Relaxed structures: Cu(111) on LaAlO3(11−20) (rhombohedral perovskite structure)

The metal film is strained to fit the substrate, and the learned potential PET-MAD placed it. DFT then relaxed the substrate's upper half and the film's two nearest planes, with the rest of the film rigid.

The substrate's slab alone (16 Al, 16 La and 48 O atoms), relaxed in r2SCAN+rVV10:
80
Lattice="-7.5637 0 0 0.0272 -10.6871 0 0 0 29.3086" pbc="T T F"
O -3.779 -9.016 5.5
O -7.526 -7.019 5.5
O -3.793 -3.673 5.5
O -7.539 -1.675 5.5
La -1.871 -8.017 6.418
O -1.878 -5.346 6.412
La -1.884 -2.674 6.418
O -1.891 -0.002 6.412
La -5.652 -8.018 6.457
O -5.66 -5.345 6.539
La -5.666 -2.674 6.457
O -5.673 -0.001 6.539
Al -3.737 -10.471 6.594
Al -0.005 -5.563 6.594
Al -3.751 -5.128 6.594
Al -0.018 -0.22 6.594
O -0.029 -9.258 7.616
O -3.713 -6.776 7.615
O -0.043 -3.914 7.616
O -3.727 -1.433 7.615
O -3.692 -9.49 8.091
O -0.05 -6.543 8.091
O -3.705 -4.147 8.091
O -0.064 -1.2 8.091
O -5.653 -8.016 9.063
O -5.666 -2.672 9.063
Al -7.531 -8.022 9.187
Al -3.774 -8.01 9.187
La -5.66 -5.345 9.209
La -1.877 -5.345 9.22
Al -7.544 -2.679 9.187
Al -3.788 -2.667 9.187
La -5.673 -0.001 9.209
La -1.891 -0.001 9.22
O -1.871 -8.016 9.293
O -1.885 -2.672 9.293
O -7.434 -9.426 10.465
O -3.871 -6.605 10.465
O -7.448 -4.082 10.465
O -3.884 -1.261 10.465
O -3.864 -9.277 10.614
O -7.441 -6.754 10.614
O -3.878 -3.933 10.614
O -7.455 -1.411 10.614
O -1.878 -5.344 11.786
O -1.891 -0.001 11.786
Al -3.768 -10.682 11.891
La -5.653 -8.017 11.869
La -1.871 -8.017 11.858
Al -7.537 -5.35 11.891
Al -3.781 -5.338 11.891
La -5.666 -2.673 11.869
La -1.885 -2.673 11.858
Al -7.551 -0.007 11.891
O -5.659 -5.344 12.015
O -5.673 0 12.015
O -0.044 -9.214 12.986
O -3.699 -6.819 12.986
O -0.057 -3.871 12.986
O -3.712 -1.475 12.986
O -3.706 -9.448 13.462
O -0.035 -6.585 13.463
O -3.72 -4.104 13.462
O -0.049 -1.242 13.463
Al 0.002 -8.235 14.483
O -5.653 -8.018 14.538
Al -3.744 -7.799 14.483
Al -0.012 -2.891 14.483
O -5.666 -2.674 14.538
Al -3.758 -2.455 14.483
La -5.66 -5.345 14.621
La -5.673 -0.001 14.621
O -1.871 -8.016 14.664
La -1.878 -5.346 14.659
O -1.885 -2.672 14.664
La -1.891 -0.002 14.659
O -7.52 -9.69 15.577
O -3.786 -6.345 15.577
O -7.534 -4.346 15.577
O -3.8 -1.001 15.577

The strained film alone (60 Cu atoms), relaxed in r2SCAN+rVV10:
60
Lattice="-7.5637 0 0 0.0272 -10.6871 0 0 0 29.3086" pbc="T T F"
Cu -5.092 -9.059 17.824
Cu -2.571 -9.059 17.824
Cu -0.05 -9.059 17.824
Cu -6.106 -6.922 17.824
Cu -3.585 -6.922 17.824
Cu -1.064 -6.922 17.824
Cu -7.12 -4.784 17.824
Cu -4.599 -4.784 17.824
Cu -2.078 -4.784 17.824
Cu -5.613 -2.647 17.824
Cu -3.092 -2.647 17.824
Cu -0.571 -2.647 17.824
Cu -6.627 -0.509 17.824
Cu -4.106 -0.509 17.824
Cu -1.584 -0.509 17.824
Cu -6.299 -9.769 19.874
Cu -3.777 -9.769 19.874
Cu -1.256 -9.769 19.874
Cu -7.313 -7.632 19.874
Cu -4.791 -7.632 19.874
Cu -2.27 -7.632 19.874
Cu -5.805 -5.495 19.874
Cu -3.284 -5.495 19.874
Cu -0.763 -5.495 19.874
Cu -6.819 -3.357 19.874
Cu -4.298 -3.357 19.874
Cu -1.777 -3.357 19.874
Cu -5.312 -1.22 19.874
Cu -2.791 -1.22 19.874
Cu -0.269 -1.22 19.874
Cu -7.516 -10.482 21.935
Cu -4.995 -10.482 21.935
Cu -2.473 -10.482 21.935
Cu -6.009 -8.345 21.935
Cu -3.487 -8.345 21.935
Cu -0.966 -8.345 21.935
Cu -7.023 -6.207 21.935
Cu -4.501 -6.207 21.935
Cu -1.98 -6.207 21.935
Cu -5.515 -4.07 21.935
Cu -2.994 -4.07 21.935
Cu -0.473 -4.07 21.935
Cu -6.529 -1.933 21.935
Cu -4.008 -1.933 21.935
Cu -1.487 -1.933 21.935
Cu -7.351 -9.057 23.991
Cu -4.83 -9.057 23.991
Cu -2.309 -9.057 23.991
Cu -5.844 -6.92 23.991
Cu -3.323 -6.92 23.991
Cu -0.802 -6.92 23.991
Cu -6.858 -4.783 23.991
Cu -4.337 -4.783 23.991
Cu -1.816 -4.783 23.991
Cu -5.351 -2.645 23.991
Cu -2.83 -2.645 23.991
Cu -0.308 -2.645 23.991
Cu -6.365 -0.508 23.991
Cu -3.843 -0.508 23.991
Cu -1.322 -0.508 23.991
